Relaxed structures: F-43m TbNiSb(110) on P4/nmm NaMgAs(001)

2 cells of TbNiSb(110) on 3 of NaMgAs(001), with [1-10] along [100]; the film is strained by +3.7% and −2.2% in the plane and +0.1% along its normal. The learned potential PET-MAD placed the film on the substrate, for up to three pairs of terminations. DFT then relaxed up to 6 Å on each side of the interface, with the rest of the substrate held and the rest of the film rigid, and the same atoms of each slab alone.

The interface (18 As, 18 Mg, 18 Na, 20 Ni, 20 Sb and 20 Tb atoms), relaxed in r2SCAN+rVV10:
114
Lattice="4.3654 0 0 0 13.0961 0 0 0 56" pbc="T T F"
Na 4.359 2.186 7.164
Na 4.359 6.552 7.164
Na 4.359 10.917 7.164
As 2.172 0.003 8.085
As 2.172 4.369 8.085
As 2.172 8.734 8.085
Mg 4.353 -0.001 9.642
Mg 2.173 2.184 9.644
Mg 4.353 4.365 9.642
Mg 2.173 6.549 9.644
Mg 4.353 8.73 9.642
Mg 2.173 10.915 9.644
As 4.358 2.185 11.172
As 4.358 6.55 11.172
As 4.358 10.916 11.172
Na 2.183 0 12.187
Na 2.183 4.365 12.187
Na 2.183 8.731 12.187
Na 0 2.183 14.095
Na 0 6.548 14.095
Na 0 10.913 14.095
As 2.183 0 15.14
As 2.183 4.365 15.14
As 2.183 8.731 15.14
Mg 0 0 16.683
Mg 2.183 2.183 16.683
Mg 0 4.365 16.683
Mg 2.183 6.548 16.683
Mg 0 8.731 16.683
Mg 2.183 10.913 16.683
As 0 2.183 18.226
As 0 6.548 18.226
As 0 10.913 18.226
Na 2.183 0 19.271
Na 2.183 4.365 19.271
Na 2.183 8.731 19.271
Na 0 2.183 21.179
Na 0 6.548 21.179
Na 0 10.913 21.179
As 2.188 8.63 22.105
As 2.188 0.165 22.173
As 2.189 4.355 22.46
Mg 2.189 10.952 23.467
Mg 0.006 8.72 23.59
Mg 0.005 0.052 23.722
Mg 2.189 6.601 23.851
Mg 2.188 2.148 24.008
Mg 0.007 4.369 24.018
As 0.007 10.889 24.954
As 0.005 2.076 25.547
As 0.008 6.754 25.454
Na 2.194 9.066 26.057
Na 2.2 12.273 26.539
Na 2.202 4.666 26.569
Tb 0.024 1.451 28.511
Tb 0.021 7.748 28.53
Sb 0.024 11.051 28.685
Sb 0.025 4.548 28.836
Ni 2.205 9.499 28.901
Ni 2.208 3.014 28.996
Sb 2.208 1.288 30.855
Ni 0.025 6.331 30.914
Sb 2.207 7.852 30.859
Tb 2.208 11.173 30.925
Ni 0.025 12.875 30.885
Tb 2.208 4.629 31.014
Tb 0.025 1.351 33.123
Tb 0.025 7.916 33.132
Ni 2.208 2.984 33.202
Sb 0.025 4.641 33.196
Ni 2.208 9.55 33.169
Sb 0.025 11.188 33.154
Sb 2.208 1.364 35.386
Tb 2.208 4.628 35.387
Ni 0.025 6.283 35.386
Sb 2.208 7.912 35.386
Tb 2.208 11.176 35.387
Ni 0.025 12.831 35.386
Tb 0.025 1.354 37.623
Ni 2.208 3.009 37.622
Sb 0.026 4.638 37.622
Tb 0.025 7.902 37.623
Ni 2.208 9.557 37.622
Sb 0.026 11.186 37.622
Sb 2.208 1.364 39.858
Tb 2.208 4.628 39.859
Ni 0.025 6.283 39.858
Sb 2.208 7.912 39.858
Tb 2.208 11.176 39.859
Ni 0.025 12.831 39.858
Tb 0.025 1.354 42.094
Ni 2.208 3.009 42.094
Sb 0.026 4.638 42.094
Tb 0.025 7.902 42.094
Ni 2.208 9.557 42.094
Sb 0.026 11.186 42.094
Sb 2.208 1.364 44.33
Tb 2.208 4.628 44.331
Ni 0.025 6.283 44.33
Sb 2.208 7.912 44.33
Tb 2.208 11.176 44.331
Ni 0.025 12.831 44.33
Tb 0.026 1.367 46.563
Ni 2.209 3.033 46.576
Sb 0.023 4.62 46.581
Tb 0.026 7.915 46.563
Ni 2.209 9.581 46.576
Sb 0.023 11.168 46.581
Ni 0.027 6.303 48.593
Ni 0.027 12.851 48.593
Tb 2.205 4.586 48.82
Tb 2.205 11.134 48.82
Sb 2.209 1.283 48.872
Sb 2.209 7.831 48.872

The strained slab of F-43m TbNiSb(110) alone (20 Ni, 20 Sb and 20 Tb atoms), relaxed in r2SCAN+rVV10:
60
Lattice="4.3654 0 0 0 13.0961 0 0 0 33.6" pbc="T T F"
Tb 0.032 1.33 6.738
Sb 0.032 4.554 6.676
Tb 0.032 7.878 6.738
Sb 0.032 11.102 6.676
Ni 2.215 3.001 6.994
Ni 2.215 9.549 6.994
Sb 2.215 1.345 8.955
Tb 2.215 4.648 8.971
Ni 0.032 6.363 8.953
Sb 2.215 7.893 8.955
Tb 2.215 11.196 8.971
Ni 0.032 12.911 8.954
Tb 0.032 1.37 11.199
Ni 2.215 3.005 11.223
Sb 0.032 4.646 11.209
Tb 0.032 7.918 11.199
Ni 2.215 9.553 11.223
Sb 0.032 11.194 11.209
Sb 2.215 1.371 13.436
Tb 2.214 4.635 13.437
Ni 0.032 6.289 13.437
Sb 2.215 7.919 13.436
Tb 2.214 11.183 13.437
Ni 0.032 12.837 13.437
Tb 0.032 1.361 15.673
Ni 2.215 3.015 15.673
Sb 0.032 4.645 15.672
Tb 0.032 7.909 15.673
Ni 2.215 9.563 15.673
Sb 0.032 11.193 15.672
Sb 2.215 1.371 17.908
Tb 2.214 4.635 17.909
Ni 0.032 6.289 17.909
Sb 2.215 7.919 17.908
Tb 2.214 11.183 17.909
Ni 0.032 12.837 17.909
Tb 0.032 1.361 20.145
Ni 2.215 3.015 20.145
Sb 0.032 4.645 20.144
Tb 0.032 7.909 20.145
Ni 2.215 9.563 20.145
Sb 0.032 11.193 20.144
Sb 2.215 1.371 22.38
Tb 2.214 4.635 22.381
Ni 0.032 6.289 22.381
Sb 2.215 7.919 22.38
Tb 2.214 11.183 22.381
Ni 0.032 12.837 22.381
Tb 0.033 1.373 24.614
Ni 2.216 3.039 24.626
Sb 0.03 4.626 24.632
Tb 0.033 7.921 24.614
Ni 2.216 9.587 24.626
Sb 0.03 11.174 24.632
Ni 0.034 6.31 26.644
Ni 0.034 12.858 26.644
Sb 2.216 1.289 26.923
Tb 2.212 4.592 26.871
Sb 2.216 7.837 26.923
Tb 2.212 11.14 26.871
